Relaxed structures from a DFT study of CCHCH2CC adsorbed on Ru(0001)

They can include metastable forms and reference structures, such as a clean host or a free molecule. Learned potentials proposed many of the starting structures, and made any amorphous part.

A slab (C5H3Ru64), relaxed in rev-vdW-DF2 with the first 32 atoms held:
72
Lattice="10.8425 0 0 -5.4212 9.3898 0 0 0 22.5" pbc="T T F"
Ru 0 1.565 6
Ru 2.711 1.565 6
Ru 5.421 1.565 6
Ru 8.132 1.565 6
Ru -1.355 3.912 6
Ru 1.355 3.912 6
Ru 4.066 3.912 6
Ru 6.777 3.912 6
Ru -2.711 6.26 6
Ru 0 6.26 6
Ru 2.711 6.26 6
Ru 5.421 6.26 6
Ru -4.066 8.607 6
Ru -1.355 8.607 6
Ru 1.355 8.607 6
Ru 4.066 8.607 6
Ru 1.355 0.783 8.138
Ru 4.066 0.783 8.138
Ru 6.777 0.783 8.138
Ru 9.487 0.783 8.138
Ru 0 3.13 8.138
Ru 2.711 3.13 8.138
Ru 5.421 3.13 8.138
Ru 8.132 3.13 8.138
Ru -1.355 5.477 8.138
Ru 1.355 5.477 8.138
Ru 4.066 5.477 8.138
Ru 6.777 5.477 8.138
Ru -2.711 7.825 8.138
Ru 0 7.825 8.138
Ru 2.711 7.825 8.138
Ru 5.421 7.825 8.138
Ru -0.003 1.545 10.239
Ru -1.356 8.607 10.243
Ru 2.715 1.559 10.28
Ru 5.418 1.557 10.268
Ru 8.149 1.572 10.272
Ru -1.346 3.892 10.262
Ru 1.364 3.907 10.277
Ru 4.066 3.913 10.276
Ru 6.789 3.911 10.273
Ru -2.718 6.266 10.257
Ru 0.007 6.254 10.261
Ru 2.722 6.259 10.259
Ru 5.428 6.255 10.276
Ru -4.048 8.61 10.276
Ru 1.372 8.603 10.263
Ru 4.07 8.602 10.273
Ru 1.322 0.807 12.326
Ru 6.82 0.809 12.317
Ru 9.482 0.774 12.324
Ru 2.752 3.112 12.347
Ru 5.415 3.111 12.332
Ru 8.095 3.122 12.339
Ru 4.062 5.478 12.329
Ru 6.791 5.498 12.329
Ru 2.731 7.838 12.329
Ru 5.438 7.829 12.338
Ru 0.063 7.854 12.348
Ru 4.059 0.859 12.417
Ru 0.014 3.104 12.401
Ru -1.364 5.474 12.364
Ru 1.34 5.51 12.414
Ru -2.769 7.787 12.422
C -1.397 8.611 13.626
C -0.016 4.443 13.819
C -0.137 5.736 14.12
C -0.377 8.176 14.514
H 0.205 8.951 15.026
C -0.306 6.789 15.158
H -1.218 6.572 15.746
H 0.55 6.759 15.853

A slab (C5H3Ru64), relaxed in rev-vdW-DF2 with the first 32 atoms held:
72
Lattice="10.8425 0 0 -5.4212 9.3898 0 0 0 22.5" pbc="T T F"
Ru 0 1.565 6
Ru 2.711 1.565 6
Ru 5.421 1.565 6
Ru 8.132 1.565 6
Ru -1.355 3.912 6
Ru 1.355 3.912 6
Ru 4.066 3.912 6
Ru 6.777 3.912 6
Ru -2.711 6.26 6
Ru 0 6.26 6
Ru 2.711 6.26 6
Ru 5.421 6.26 6
Ru -4.066 8.607 6
Ru -1.355 8.607 6
Ru 1.355 8.607 6
Ru 4.066 8.607 6
Ru 1.355 0.783 8.138
Ru 4.066 0.783 8.138
Ru 6.777 0.783 8.138
Ru 9.487 0.783 8.138
Ru 0 3.13 8.138
Ru 2.711 3.13 8.138
Ru 5.421 3.13 8.138
Ru 8.132 3.13 8.138
Ru -1.355 5.477 8.138
Ru 1.355 5.477 8.138
Ru 4.066 5.477 8.138
Ru 6.777 5.477 8.138
Ru -2.711 7.825 8.138
Ru 0 7.825 8.138
Ru 2.711 7.825 8.138
Ru 5.421 7.825 8.138
Ru 5.444 1.563 10.239
Ru 5.43 6.246 10.243
Ru 0.001 1.565 10.259
Ru 2.717 1.561 10.279
Ru 8.141 1.556 10.273
Ru -1.348 3.908 10.276
Ru 1.361 3.902 10.275
Ru 4.074 3.907 10.28
Ru 6.769 3.914 10.277
Ru -2.71 6.24 10.261
Ru 2.728 6.247 10.269
Ru 0.003 6.259 10.272
Ru -4.062 8.608 10.257
Ru -1.333 8.612 10.259
Ru 1.345 8.606 10.274
Ru 4.07 8.614 10.261
Ru 6.788 0.775 12.323
Ru 9.471 0.787 12.332
Ru 0.003 3.122 12.329
Ru 5.419 3.08 12.327
Ru 8.119 3.137 12.335
Ru 2.708 3.17 12.35
Ru -1.377 5.47 12.33
Ru 1.378 5.479 12.333
Ru 0.023 7.787 12.337
Ru 2.674 7.846 12.315
Ru 1.339 0.747 12.412
Ru 4.089 0.798 12.401
Ru 4.006 5.429 12.419
Ru 6.839 5.442 12.418
Ru -2.702 7.817 12.358
Ru 5.369 7.86 12.35
C 5.442 6.212 13.628
C 2.942 0.106 13.819
C -3.53 8.732 14.121
C 5.314 7.314 14.515
H 4.355 7.433 15.031
C -4.357 8.061 15.159
H -3.717 7.376 15.748
H -4.756 8.819 15.855

A slab (C5H3Ru64), relaxed in rev-vdW-DF2 with the first 32 atoms held:
72
Lattice="10.8425 0 0 -5.4212 9.3898 0 0 0 22.5" pbc="T T F"
Ru 0 1.565 6
Ru 2.711 1.565 6
Ru 5.421 1.565 6
Ru 8.132 1.565 6
Ru -1.355 3.912 6
Ru 1.355 3.912 6
Ru 4.066 3.912 6
Ru 6.777 3.912 6
Ru -2.711 6.26 6
Ru 0 6.26 6
Ru 2.711 6.26 6
Ru 5.421 6.26 6
Ru -4.066 8.607 6
Ru -1.355 8.607 6
Ru 1.355 8.607 6
Ru 4.066 8.607 6
Ru 1.355 0.783 8.138
Ru 4.066 0.783 8.138
Ru 6.777 0.783 8.138
Ru 9.487 0.783 8.138
Ru 0 3.13 8.138
Ru 2.711 3.13 8.138
Ru 5.421 3.13 8.138
Ru 8.132 3.13 8.138
Ru -1.355 5.477 8.138
Ru 1.355 5.477 8.138
Ru 4.066 5.477 8.138
Ru 6.777 5.477 8.138
Ru -2.711 7.825 8.138
Ru 0 7.825 8.138
Ru 2.711 7.825 8.138
Ru 5.421 7.825 8.138
Ru -1.336 8.609 10.244
Ru -0.003 1.564 10.255
Ru 2.719 1.561 10.261
Ru 5.433 1.552 10.269
Ru 8.138 1.552 10.274
Ru -1.351 3.909 10.27
Ru 1.359 3.91 10.259
Ru 4.074 3.914 10.265
Ru 6.785 3.899 10.273
Ru -2.71 6.263 10.287
Ru 0.001 6.256 10.27
Ru 2.715 6.263 10.256
Ru 5.419 6.267 10.254
Ru -4.07 8.604 10.255
Ru 1.361 8.604 10.274
Ru 4.092 8.586 10.295
Ru 4.1 0.794 12.32
Ru 6.782 0.771 12.328
Ru 9.467 0.776 12.338
Ru 0.004 3.134 12.327
Ru 2.721 3.145 12.324
Ru 5.42 3.08 12.318
Ru 8.151 3.106 12.325
Ru -1.336 5.467 12.334
Ru 1.358 5.473 12.332
Ru -0.002 7.81 12.323
Ru 2.692 7.841 12.335
Ru 1.353 0.884 12.373
Ru 3.974 5.412 12.388
Ru 6.819 5.401 12.384
Ru -2.657 7.797 12.393
Ru 5.442 7.824 12.561
C 5.288 6.103 13.649
C -3.94 9.016 13.808
C -3.678 7.781 14.213
C 6.225 5.645 14.601
H 6.069 4.704 15.139
C -3.812 6.741 15.262
H -2.816 6.389 15.576
H 6.505 7.135 16.153

A slab (C5H3Ru64), relaxed in rev-vdW-DF2 with the first 32 atoms held:
72
Lattice="10.8425 0 0 -5.4212 9.3898 0 0 0 22.5" pbc="T T F"
Ru 0 1.565 6
Ru 2.711 1.565 6
Ru 5.421 1.565 6
Ru 8.132 1.565 6
Ru -1.355 3.912 6
Ru 1.355 3.912 6
Ru 4.066 3.912 6
Ru 6.777 3.912 6
Ru -2.711 6.26 6
Ru 0 6.26 6
Ru 2.711 6.26 6
Ru 5.421 6.26 6
Ru -4.066 8.607 6
Ru -1.355 8.607 6
Ru 1.355 8.607 6
Ru 4.066 8.607 6
Ru 1.355 0.783 8.138
Ru 4.066 0.783 8.138
Ru 6.777 0.783 8.138
Ru 9.487 0.783 8.138
Ru 0 3.13 8.138
Ru 2.711 3.13 8.138
Ru 5.421 3.13 8.138
Ru 8.132 3.13 8.138
Ru -1.355 5.477 8.138
Ru 1.355 5.477 8.138
Ru 4.066 5.477 8.138
Ru 6.777 5.477 8.138
Ru -2.711 7.825 8.138
Ru 0 7.825 8.138
Ru 2.711 7.825 8.138
Ru 5.421 7.825 8.138
Ru 0.009 1.555 10.246
Ru 1.359 3.878 10.247
Ru -0.002 6.264 10.239
Ru 2.702 1.572 10.273
Ru 5.434 1.559 10.272
Ru 8.139 1.56 10.276
Ru -1.35 3.908 10.282
Ru 4.07 3.911 10.271
Ru 6.787 3.913 10.276
Ru -2.706 6.262 10.253
Ru 2.745 6.276 10.256
Ru 5.43 6.256 10.273
Ru -4.057 8.606 10.28
Ru -1.347 8.604 10.266
Ru 1.362 8.609 10.254
Ru 4.064 8.61 10.284
Ru 1.349 0.791 12.326
Ru 4.03 0.802 12.322
Ru 9.523 0.813 12.334
Ru 2.751 3.123 12.332
Ru 5.419 3.124 12.337
Ru 8.088 3.092 12.347
Ru 1.397 5.473 12.287
Ru 4.085 5.469 12.328
Ru 6.79 5.48 12.326
Ru -2.725 7.843 12.34
Ru 5.418 7.831 12.334
Ru 6.79 0.868 12.422
Ru -0.013 3.133 12.432
Ru -1.327 5.548 12.432
Ru -0.09 7.793 12.399
Ru 2.738 7.786 12.411
C 1.245 8.665 13.61
C 0.03 4.598 13.777
C 0.393 5.875 14.073
C 1.826 7.88 14.616
C 1.042 6.684 15.161
H 2.559 8.32 15.301
H 1.711 6.007 15.721
H 0.285 7.055 15.879
